Relaxed structures from a DFT study of an O vacancy near the interface of amorphous Al2O3 on amorphous InGa3Zn2O8

They can include metastable forms and reference structures, such as a clean host or a free molecule. Learned potentials proposed many of the starting structures, and made any amorphous part.

A reaction's end (Al52Ga30H2In10O157Zn20), relaxed in r2SCAN:
271
Lattice="11 0 0 0 11 0 0 0 25.3497" pbc="T T T"
Ga 8.356 3.911 0.238
O 7.86 9.385 0.229
O 0.274 9.909 0.286
In 2.505 3.905 0.444
Zn 7.552 0.335 0.72
Zn 3.596 0.675 0.675
O 5.6 7.2 0.737
Ga 9.577 9.094 0.931
Ga 5.533 5.241 0.967
Ga 3.426 7.344 1.002
O 5.784 3.198 1.214
O 3.675 5.473 1.166
O 8.941 5.465 1.175
O 1.504 7.73 1.2
In 10.975 6.192 1.255
O 8.971 2.825 1.62
O 2.983 2.284 1.675
Zn 10.914 2.864 1.698
O 3.283 10.1 1.721
O 0.352 0.984 1.768
Zn 1.43 9.711 1.903
O 8.972 10.557 2.14
O 6.261 0.351 2.189
O 0.784 4.455 2.321
O 9.854 7.8 2.33
Ga 6.032 2.097 2.623
O 5.996 5.508 2.805
Zn 8.291 6.406 2.778
O 3.913 7.816 2.781
O 7.246 7.995 3.11
Ga 10.277 0.375 3.166
Zn 8.685 3.686 3.279
Ga 5.607 7.287 3.331
Ga 3.836 9.847 3.443
Ga 2.813 1.996 3.454
In 7.274 10.01 3.476
O 0.368 9.828 3.602
O 4.635 2.534 3.863
O 7.276 2.462 3.939
Zn 4.76 4.571 3.903
O 0.923 6.701 3.872
Ga 10.698 8.07 3.962
O 2.855 0.329 4.13
Ga 1.253 4.792 4.078
O 10.003 1.856 4.285
O 8.71 5.242 4.319
Zn 2.772 7.12 4.31
O 5.401 9.738 4.391
O 1.747 2.929 4.58
O 3.089 5.199 4.671
O 8.66 10.675 4.924
O 2.925 8.894 5.033
Zn 1.59 10.338 5.133
Ga 8.3 1.519 5.203
O 5.14 7.199 5.16
Ga 5.468 2.438 5.563
O 5.882 4.247 5.624
O 10.03 7.994 5.642
O 0.507 4.675 5.824
Zn 10.692 2.886 5.876
Ga 4.588 8.823 5.969
O 6.629 1.113 6.066
In 7.79 4.97 6.216
Zn 4.776 5.843 6.412
O 8.74 2.846 6.509
In 2.432 3.837 6.527
Zn 10.737 6.311 6.573
O 4.035 2.409 6.74
In 9.125 9.57 6.695
O 0.535 10.274 6.69
O 4.513 10.418 6.981
O 7.088 9.152 7.195
Ga 6.29 10.791 7.343
O 0.956 2.433 7.447
O 9.18 5.735 7.48
O 1.326 7.023 7.465
O 6.299 5.991 7.646
O 3.62 5.068 7.743
Zn 1.504 0.555 7.764
O 4.197 8.015 7.781
Ga 0.843 8.713 7.761
O 8.875 0.237 8.076
Ga 4.441 1.895 8.456
In 8.049 2.184 8.499
O 10.111 8.831 8.492
O 6.13 1.141 8.663
Zn 2.865 6.669 8.718
Ga 3.849 9.758 8.669
In 6.174 7.803 8.76
O 3.147 0.71 8.894
Ga 5.447 4.81 8.938
O 2.013 9.518 8.877
O 7.131 3.975 9.062
Ga 0.389 2.714 9.221
Zn 8.795 5.074 9.221
O 9.67 3.204 9.544
O 5.481 9.667 9.607
O 0.253 0.85 9.709
O 4.503 3.282 9.651
O 1.617 3.942 9.847
Ga 9.603 10.892 9.785
Ga 9.486 7.883 9.931
O 4.832 6.269 9.961
O 7.755 7.334 10
Zn 1.894 0.012 10.36
O 10.003 6.186 10.41
Zn 6.339 0.177 10.51
O 8.229 0.978 10.549
O 2.046 6.9 10.606
Ga 3.102 3.338 10.835
O 9.782 9.442 11.01
In 0.715 5.372 11.213
O 2.992 9.775 11.29
O 2.459 1.733 11.486
In 9.184 2.553 11.689
Zn 7.96 6.182 11.668
Ga 4.496 6.278 11.779
O 5.333 1.026 11.915
Ga 2.215 8.254 11.874
O 0 3.533 12.094
O 3.597 4.608 12.093
O 8.144 4.342 12.162
Zn 3.699 0.173 12.434
O 6.167 6.671 12.421
O 10.351 1.031 12.807
Ga 1.113 1.552 12.791
O 3.569 7.466 12.918
Ga 9.858 9.054 12.86
O 8.654 7.63 12.985
O 0.669 8.336 13.001
Ga 6.244 1.718 13.339
O 0.66 5.656 13.316
O 2.046 0.08 13.496
Ga 6.863 7.995 13.497
O 8.072 2.021 13.596
O 6.845 9.792 13.566
O 5.994 3.478 13.812
Zn 4.155 4.056 13.845
Al 7.803 4.024 13.873
Al 0.163 4.069 13.877
O 1.414 2.804 14.049
Al 0.716 7.082 14.29
H 5.591 0.698 14.402
O 9.755 10.006 14.439
Ga 9.512 0.935 14.565
O 9.523 3.998 14.593
Al 3.79 7.521 14.746
O 7.471 5.561 14.844
O 4.224 5.717 14.997
O 5.795 7.617 15.07
O 3.434 9.315 15.075
Al 2.082 10.508 15.136
Al 6.7 10.611 15.072
O 2.14 6.87 15.253
O 10.375 7.286 15.387
O 3.289 3.491 15.609
Al 5.866 5.86 15.702
Al 8.777 6.516 15.741
O 8.075 0.391 15.848
Al 1.532 2.541 15.833
O 0.827 4.335 15.847
H 5.694 1.816 15.904
O 10.582 1.918 15.879
Al 2.532 5.192 15.854
O 8.304 8.277 16.042
Al 10.023 9.011 15.971
O 0.757 9.684 16.03
O 2.373 0.984 16.066
Al 9.84 3.58 16.381
O 5.824 9.847 16.379
Al 4.753 2.923 16.48
O 5.767 4.342 16.712
Al 6.655 8.273 16.742
Al 4.157 9.402 16.706
O 8.115 2.909 16.918
O 9.056 5.211 16.938
O 4.186 7.694 17.061
O 6.831 6.487 17.185
Al 7.933 1.234 17.42
Al 7.396 4.471 17.391
O 2.645 5.353 17.605
O 3.01 10.232 17.653
O 1.579 2.605 17.767
Al 1.249 9.65 17.761
O 4.225 2.164 17.933
Al 2.731 1.062 17.974
O 10.284 9.148 18.078
O 10.364 3.498 18.197
Al 2.983 7.016 18.161
O 1.508 7.984 18.229
O 6.53 0.659 18.345
O 9.388 0.835 18.422
Al 1.282 4.368 18.355
Al 10.96 1.831 18.514
O 6.946 8.642 18.46
O 0.986 0.246 18.555
O 0.211 5.757 18.593
Al 7.357 6.929 18.937
Al 9.552 5.095 18.962
Al 10.858 7.468 18.951
O 7.623 4.816 19.105
O 9.098 6.92 19.087
Al 5.164 1.595 19.327
Al 9.527 10.284 19.32
Al 6.453 10.139 19.42
O 4.824 9.379 19.694
O 3.409 0.886 19.778
O 3.561 6.819 19.799
O 1.971 4.264 20.077
O 6.072 6.488 20.083
O 0.54 1.926 20.229
O 6.061 2.955 20.174
O 8.049 10.123 20.243
Al 1.094 0.182 20.453
Al 6.259 4.743 20.526
O 2.139 9.707 20.576
O 5.824 0.512 20.678
O 9.879 4.731 20.684
O 0.273 7.509 20.678
Al 5.014 7.852 20.663
Al 3.806 10.402 20.736
O 10.529 10.367 20.745
Al 3.032 5.51 20.831
Al 1.381 3.042 21.248
O 4.464 4.635 21.403
Al 6.677 1.869 21.512
Al 0.129 5.848 21.541
Al 1.799 8.153 21.543
O 6.353 8.598 21.648
O 1.89 6.267 21.94
O 3.68 8.256 21.892
Al 7.706 9.599 21.906
O 8.354 2.373 22
O 7.282 4.914 22.043
Al 8.97 4.245 22.163
O 1.115 0.426 22.25
O 2.771 2.483 22.265
O 0.487 3.988 22.406
O 3.994 10.934 22.511
Al 10.723 10.203 22.57
Al 4.216 3.428 22.679
O 9.2 9.077 22.717
O 9.868 6.057 22.777
O 7.207 0.114 22.887
O 5.71 2.492 22.87
Al 2.571 0.855 23.049
O 0.902 8.85 23.042
O 5.078 6.42 23.43
Al 8.536 1.373 23.482
Al 6.651 5.791 23.456
Al 4.285 7.941 23.496
Al 5.468 10.822 23.537
Al 9.322 7.496 23.556
O 10.046 0.496 23.873
O 9.322 3.8 23.963
Al 0.088 3.984 24.086
O 7.655 7.131 24.059
O 5.45 9.165 24.17
O 4.097 3.512 24.442
O 2.949 8.027 24.643
O 2.148 0.571 24.7
Al 5.756 2.618 24.781
O 6.687 4.6 24.838
Al 1.121 8.404 24.788
O 5.174 0.885 24.913
O 7.589 1.936 24.884
O 0.97 5.185 25.008
O 10.337 7.715 24.999
O 0.555 2.611 25.099
Al 6.645 8.211 25.082
Al 0.443 0.763 25.239

A reaction's end (Al52Ga30H2In10O157Zn20), relaxed in HSE06:
271
Lattice="11 0 0 0 11 0 0 0 25.3497" pbc="T T T"
Ga 8.381 3.928 0.218
O 7.875 9.37 0.218
O 0.285 9.912 0.275
In 2.544 3.895 0.394
Zn 7.542 0.317 0.692
Zn 3.603 0.681 0.66
O 5.629 7.193 0.709
Ga 5.551 5.246 0.947
Ga 9.588 9.091 0.924
Ga 3.434 7.331 0.99
O 3.692 5.466 1.113
O 8.949 5.488 1.139
O 5.787 3.187 1.193
In 10.977 6.194 1.235
O 1.512 7.723 1.183
O 8.99 2.852 1.6
O 0.345 0.997 1.739
O 2.971 2.302 1.667
Zn 10.939 2.886 1.654
O 3.277 10.134 1.748
Zn 1.432 9.707 1.896
O 8.976 10.544 2.144
O 6.279 0.351 2.179
O 0.731 4.49 2.348
O 9.867 7.798 2.32
Ga 6.032 2.093 2.609
O 5.974 5.511 2.79
Zn 8.295 6.401 2.764
O 3.925 7.816 2.752
Ga 10.282 0.394 3.132
O 7.243 7.993 3.111
Zn 8.684 3.639 3.291
Ga 5.604 7.288 3.326
Ga 2.807 2.01 3.449
Ga 3.83 9.885 3.462
In 7.274 10.003 3.463
O 0.358 9.842 3.596
O 7.262 2.426 3.945
O 4.636 2.525 3.852
Zn 4.748 4.564 3.894
O 0.923 6.733 3.91
Ga 10.687 8.088 3.961
O 2.832 0.353 4.145
Ga 1.245 4.818 4.084
O 9.977 1.827 4.298
O 8.668 5.219 4.302
Zn 2.783 7.139 4.284
O 5.403 9.754 4.382
O 1.75 2.955 4.57
O 3.085 5.215 4.66
O 2.939 8.916 5.011
O 8.585 10.657 4.965
Zn 1.574 10.325 5.139
Ga 8.269 1.495 5.226
O 5.124 7.213 5.15
Ga 5.444 2.431 5.566
O 5.861 4.24 5.615
O 9.983 8.007 5.625
O 0.492 4.678 5.82
Zn 10.649 2.904 5.896
Ga 4.597 8.842 5.962
O 6.609 1.145 6.145
In 7.755 4.964 6.187
Zn 4.75 5.846 6.399
O 8.711 2.836 6.514
In 2.396 3.825 6.523
Zn 10.703 6.323 6.557
O 4.008 2.42 6.735
In 9.063 9.544 6.712
O 0.521 10.263 6.707
O 4.505 10.425 6.988
O 7.039 9.143 7.223
O 9.135 5.72 7.446
Ga 6.272 10.794 7.416
O 0.907 2.458 7.48
O 1.262 7.042 7.488
O 6.254 5.986 7.65
O 3.574 5.069 7.723
Zn 1.413 0.57 7.803
O 4.167 8.027 7.771
Ga 0.791 8.728 7.808
O 8.789 0.212 8.118
Ga 4.393 1.888 8.445
In 7.986 2.181 8.496
O 10.044 8.801 8.498
O 6.075 1.15 8.723
Zn 2.821 6.675 8.688
Ga 3.811 9.764 8.655
In 6.114 7.805 8.769
O 3.098 0.708 8.882
Ga 5.386 4.809 8.928
O 1.985 9.507 8.914
O 7.06 3.964 9.07
Zn 8.731 5.062 9.178
Ga 0.304 2.707 9.26
O 9.58 3.188 9.537
O 4.414 3.281 9.632
O 5.435 9.696 9.61
O 0.199 0.828 9.704
Ga 9.533 10.908 9.827
O 1.534 3.934 9.893
Ga 9.377 7.882 9.937
O 4.788 6.275 9.952
O 7.664 7.304 10.021
Zn 1.898 0.031 10.382
O 9.89 6.182 10.43
Zn 6.237 0.234 10.619
O 8.171 0.982 10.594
O 1.998 6.876 10.598
Ga 3.033 3.318 10.836
O 9.689 9.425 11.024
In 0.627 5.401 11.172
O 2.956 9.74 11.314
O 2.338 1.735 11.493
Zn 7.894 6.113 11.717
In 8.995 2.551 11.754
Ga 4.476 6.283 11.761
Ga 2.178 8.215 11.869
O 10.766 3.622 12.02
O 5.319 0.993 12.139
O 3.648 4.577 12.06
O 7.878 4.273 12.322
O 6.118 6.657 12.463
Zn 3.729 10.998 12.527
O 10.291 1.102 12.86
Ga 1.084 1.472 12.861
O 3.53 7.424 12.922
Ga 9.807 8.987 12.864
O 8.631 7.548 13.021
O 0.624 8.267 12.965
O 0.7 5.604 13.299
H 3.753 2.032 13.362
Ga 6.85 7.955 13.544
O 1.984 10.994 13.507
O 8.02 2.081 13.744
Al 0.039 4.05 13.724
O 6.886 9.733 13.655
Ga 6.128 1.439 13.806
Zn 4.137 4.121 13.808
H 3.433 1.966 14.036
O 1.273 2.839 14.047
Al 7.791 3.922 14.061
Al 0.716 7.036 14.263
O 9.782 9.976 14.409
O 5.759 3.229 14.512
Ga 9.5 0.93 14.609
O 9.542 4.081 14.654
Al 3.789 7.486 14.756
O 7.431 5.473 14.968
O 4.242 5.704 15.04
O 3.466 9.289 15.038
O 5.819 7.593 15.123
O 2.131 6.84 15.239
Al 2.087 10.461 15.16
Al 6.74 10.604 15.151
O 10.387 7.248 15.363
O 3.214 3.529 15.596
Al 8.806 6.466 15.745
Al 1.483 2.568 15.841
Al 5.848 5.887 15.823
O 8.214 0.279 15.946
O 10.584 1.938 15.919
Al 2.504 5.196 15.898
Al 10.033 8.986 15.935
O 2.342 1.008 15.97
O 0.754 9.652 16.032
O 0.821 4.328 16.068
O 8.349 8.224 16.057
Al 4.836 3.073 16.192
Al 9.934 3.626 16.426
O 5.868 9.804 16.451
Al 4.197 9.36 16.674
Al 6.732 8.266 16.792
O 8.128 2.91 16.916
O 5.758 4.379 16.873
O 9.094 5.215 16.997
O 4.171 7.66 17.033
O 6.858 6.497 17.255
Al 8.098 1.226 17.447
Al 7.434 4.48 17.433
O 4.524 1.943 17.474
O 3.005 10.233 17.519
O 2.683 5.369 17.63
Al 2.851 1.067 17.814
O 1.68 2.574 17.777
Al 1.252 9.652 17.757
O 10.316 9.139 18.1
O 10.436 3.489 18.238
Al 2.995 7.023 18.174
O 6.691 0.638 18.33
Al 1.285 4.375 18.294
O 1.542 8.006 18.257
O 9.499 0.854 18.473
Al 0.071 1.822 18.53
O 7.035 8.633 18.503
O 1.042 0.226 18.571
O 0.24 5.778 18.603
Al 9.599 5.112 18.997
Al 7.409 6.924 18.995
Al 10.894 7.482 18.978
Al 5.308 1.602 19.109
O 7.674 4.83 19.143
O 9.144 6.924 19.158
Al 9.587 10.284 19.33
Al 6.521 10.119 19.43
O 3.599 0.99 19.53
O 4.856 9.397 19.63
O 3.597 6.838 19.797
O 6.09 2.955 20.085
O 1.994 4.284 20.051
O 6.096 6.498 20.11
O 0.616 1.91 20.243
O 8.112 10.173 20.257
Al 1.109 0.167 20.466
Al 6.273 4.745 20.515
O 5.828 0.516 20.604
Al 5.025 7.886 20.641
O 2.275 9.811 20.587
Al 3.947 10.569 20.625
O 9.933 4.726 20.705
O 0.349 7.53 20.692
Al 3.062 5.518 20.812
O 10.583 10.318 20.754
Al 1.427 3.068 21.224
Al 6.68 1.873 21.448
O 4.491 4.62 21.375
Al 1.877 8.19 21.536
Al 0.19 5.856 21.554
O 6.38 8.665 21.575
O 1.943 6.271 21.94
O 3.718 8.227 21.896
Al 7.747 9.618 21.898
O 8.356 2.373 21.965
O 7.301 4.904 22.033
Al 8.985 4.241 22.147
O 2.807 2.453 22.214
O 1.114 0.421 22.266
O 0.564 4.004 22.407
O 4.041 10.976 22.453
Al 4.241 3.402 22.638
Al 10.749 10.194 22.58
O 9.225 9.076 22.715
O 5.736 2.482 22.826
O 9.914 6.058 22.778
O 7.221 0.117 22.861
Al 2.592 0.836 23.023
O 0.944 8.856 23.038
Al 6.674 5.781 23.445
O 5.11 6.416 23.428
Al 8.54 1.381 23.452
Al 9.351 7.494 23.544
Al 4.306 7.925 23.495
Al 5.489 10.822 23.503
O 10.046 0.498 23.861
O 9.346 3.788 23.935
O 7.678 7.13 24.023
Al 0.111 3.982 24.066
O 5.477 9.162 24.135
O 4.119 3.488 24.398
O 2.975 8.034 24.646
O 2.168 0.569 24.678
Al 5.779 2.606 24.755
O 6.708 4.594 24.828
Al 1.142 8.408 24.782
O 5.189 0.876 24.886
O 7.599 1.93 24.861
O 0.985 5.159 25.022
O 10.358 7.722 24.987
O 0.577 2.606 25.07
Al 6.665 8.201 25.05
Al 0.456 0.764 25.211

A reaction's end (Al52Ga30H2In10O157Zn20), relaxed in HSE06:
271
Lattice="11 0 0 0 11 0 0 0 25.3497" pbc="T T T"
Ga 8.364 3.949 0.226
O 7.862 9.375 0.222
O 0.272 9.909 0.277
In 2.524 3.905 0.412
Zn 7.525 0.314 0.699
Zn 3.584 0.685 0.663
O 5.597 7.201 0.687
Ga 5.536 5.25 0.948
Ga 9.578 9.092 0.925
Ga 3.44 7.343 0.971
O 3.68 5.475 1.119
O 5.791 3.198 1.2
O 8.946 5.499 1.153
In 10.976 6.198 1.236
O 1.511 7.724 1.171
O 8.98 2.869 1.601
O 0.337 0.997 1.737
O 2.968 2.304 1.668
Zn 10.925 2.883 1.657
O 3.275 10.127 1.737
Zn 1.432 9.7 1.885
O 8.974 10.548 2.142
O 6.276 0.36 2.197
O 0.747 4.482 2.333
O 9.871 7.806 2.324
Ga 6.047 2.106 2.614
O 3.926 7.821 2.743
O 5.982 5.526 2.78
Zn 8.298 6.42 2.772
Ga 10.283 0.388 3.135
O 7.241 8.008 3.087
Zn 8.682 3.684 3.278
Ga 5.607 7.301 3.323
Ga 3.842 9.876 3.447
Ga 2.826 2.014 3.45
In 7.281 10.011 3.471
O 0.37 9.844 3.59
O 4.649 2.546 3.851
O 7.285 2.457 3.933
Zn 4.771 4.585 3.904
O 0.928 6.725 3.884
Ga 10.703 8.088 3.959
O 2.868 0.354 4.138
Ga 1.255 4.812 4.073
O 10.001 1.833 4.291
O 8.68 5.245 4.312
Zn 2.786 7.131 4.266
O 5.41 9.726 4.375
O 1.761 2.951 4.57
O 3.091 5.212 4.653
O 8.62 10.668 4.948
O 2.941 8.905 5
O 5.133 7.196 5.144
Zn 1.595 10.334 5.117
Ga 8.294 1.513 5.204
Ga 5.459 2.448 5.56
O 5.885 4.251 5.62
O 10.027 8.021 5.635
O 0.509 4.684 5.811
Zn 10.68 2.902 5.881
Ga 4.589 8.819 5.952
O 6.617 1.131 6.068
In 7.785 4.962 6.205
Zn 4.776 5.855 6.424
O 8.733 2.838 6.508
In 2.428 3.845 6.51
Zn 10.736 6.326 6.566
O 4.034 2.424 6.739
In 9.112 9.569 6.706
O 0.579 10.278 6.703
O 4.518 10.409 6.966
O 7.09 9.164 7.218
Ga 6.286 10.799 7.332
O 0.955 2.466 7.456
O 9.173 5.718 7.453
O 1.301 7.042 7.49
O 3.596 5.071 7.73
O 6.292 5.986 7.657
Zn 1.491 0.588 7.771
O 4.207 8.01 7.759
Ga 0.844 8.735 7.79
O 8.883 0.243 8.084
Ga 4.437 1.897 8.449
In 8.051 2.181 8.507
O 10.105 8.841 8.498
Ga 3.853 9.75 8.643
O 6.126 1.138 8.661
Zn 2.845 6.663 8.719
In 6.166 7.803 8.761
O 3.149 0.703 8.874
Ga 5.45 4.809 8.949
O 2.038 9.488 8.913
O 7.128 3.965 9.052
Ga 0.389 2.721 9.234
Zn 8.8 5.072 9.2
O 9.668 3.199 9.547
O 4.483 3.284 9.641
O 5.465 9.661 9.604
O 0.266 0.849 9.696
Ga 9.611 10.902 9.791
O 1.605 3.938 9.89
Ga 9.471 7.891 9.934
O 4.829 6.263 9.968
O 7.748 7.324 9.986
Zn 1.924 0.013 10.36
O 9.995 6.195 10.406
Zn 6.327 0.181 10.512
O 8.241 0.987 10.552
O 2.042 6.877 10.637
Ga 3.1 3.336 10.851
O 9.77 9.444 11.014
In 0.687 5.375 11.23
O 2.966 9.768 11.341
O 2.46 1.728 11.504
In 9.185 2.554 11.704
Zn 7.952 6.183 11.681
Ga 4.492 6.269 11.786
Ga 2.211 8.234 11.898
O 5.351 1.002 11.956
O 10.977 3.549 12.107
O 3.633 4.588 12.104
O 8.139 4.335 12.177
O 6.159 6.676 12.427
Zn 3.712 0.144 12.468
O 10.369 1.044 12.823
Ga 1.134 1.538 12.825
O 3.566 7.447 12.937
Ga 9.855 9.041 12.864
O 8.64 7.636 12.985
O 0.657 8.318 13.014
O 0.651 5.649 13.331
Ga 6.264 1.703 13.37
O 2.066 0.088 13.544
Ga 6.854 7.988 13.511
O 8.088 2.009 13.602
O 6.832 9.78 13.589
O 6.014 3.461 13.836
Al 7.807 4.021 13.886
Al 0.15 4.062 13.882
Zn 4.182 4.056 13.865
O 1.406 2.812 14.064
Al 0.705 7.07 14.307
H 5.613 0.692 14.449
O 9.751 10.004 14.437
Ga 9.517 0.937 14.571
O 9.519 3.993 14.609
Al 3.783 7.508 14.766
O 7.471 5.556 14.862
O 4.224 5.712 15.018
O 5.798 7.608 15.087
O 3.433 9.301 15.092
Al 6.715 10.586 15.096
Al 2.09 10.503 15.175
O 2.133 6.854 15.261
O 10.359 7.282 15.396
O 3.285 3.492 15.622
Al 5.867 5.857 15.718
Al 1.523 2.544 15.847
Al 8.759 6.517 15.774
O 8.079 0.386 15.86
H 5.677 1.832 15.909
O 10.58 1.918 15.886
O 0.823 4.329 15.873
Al 2.527 5.182 15.868
Al 10.02 9.009 15.963
O 0.747 9.68 16.04
O 2.365 0.99 16.088
O 8.303 8.284 16.057
Al 9.842 3.574 16.392
O 5.822 9.834 16.398
Al 4.743 2.929 16.504
O 5.765 4.345 16.735
Al 4.157 9.384 16.721
Al 6.654 8.265 16.758
O 8.117 2.902 16.931
O 9.057 5.201 16.951
O 4.18 7.678 17.066
O 6.85 6.482 17.187
Al 7.934 1.229 17.431
Al 7.4 4.461 17.397
O 2.638 5.348 17.615
O 2.994 10.222 17.64
O 1.575 2.602 17.78
Al 1.236 9.641 17.771
Al 2.727 1.054 17.982
O 4.222 2.155 17.95
O 10.29 9.144 18.093
O 10.366 3.496 18.206
Al 2.975 7.008 18.165
O 1.503 7.976 18.236
O 6.535 0.648 18.352
O 9.395 0.836 18.423
Al 1.271 4.364 18.354
Al 10.964 1.83 18.518
O 6.935 8.621 18.476
O 0.983 0.242 18.561
O 0.207 5.753 18.602
Al 7.359 6.913 18.947
Al 9.551 5.092 18.965
Al 10.855 7.463 18.957
O 7.62 4.815 19.11
O 9.098 6.912 19.088
Al 5.167 1.574 19.333
Al 9.539 10.29 19.319
Al 6.453 10.125 19.435
O 4.813 9.378 19.676
O 3.411 0.862 19.78
O 3.568 6.814 19.797
O 1.969 4.269 20.077
O 6.072 6.477 20.091
O 0.548 1.924 20.23
O 6.061 2.945 20.176
O 8.061 10.126 20.231
Al 1.094 0.181 20.452
Al 6.256 4.732 20.528
Al 5.018 7.851 20.646
O 2.121 9.697 20.568
O 5.838 0.504 20.681
O 9.875 4.728 20.687
O 0.267 7.499 20.682
Al 3.789 10.37 20.736
O 10.528 10.374 20.747
Al 3.035 5.507 20.828
Al 1.387 3.044 21.241
O 4.461 4.622 21.399
Al 6.688 1.863 21.506
Al 0.134 5.838 21.536
Al 1.791 8.149 21.536
O 6.357 8.625 21.604
O 1.897 6.274 21.932
O 3.681 8.282 21.871
Al 7.714 9.608 21.892
O 8.356 2.377 21.998
O 7.279 4.908 22.042
O 1.116 0.42 22.246
Al 8.966 4.248 22.161
O 2.77 2.478 22.259
O 0.501 3.998 22.396
O 3.991 10.935 22.5
Al 10.724 10.203 22.564
Al 4.224 3.407 22.665
O 9.201 9.079 22.706
O 9.876 6.053 22.775
O 7.218 0.118 22.875
O 5.714 2.471 22.864
Al 2.57 0.851 23.038
O 0.897 8.847 23.034
Al 6.648 5.8 23.441
O 5.087 6.448 23.381
Al 8.538 1.378 23.476
Al 9.332 7.499 23.541
Al 4.291 7.963 23.474
Al 5.473 10.84 23.511
O 10.047 0.497 23.861
O 9.326 3.801 23.954
O 7.66 7.139 24.029
Al 0.091 3.985 24.071
O 5.465 9.179 24.138
O 4.109 3.502 24.423
O 2.958 8.045 24.625
O 2.145 0.57 24.686
Al 5.766 2.607 24.774
O 6.69 4.617 24.83
Al 1.123 8.41 24.776
O 5.177 0.878 24.905
O 7.589 1.927 24.875
O 0.973 5.165 25.012
O 10.34 7.721 24.986
Al 6.649 8.214 25.049
O 0.562 2.608 25.07
Al 0.44 0.764 25.219
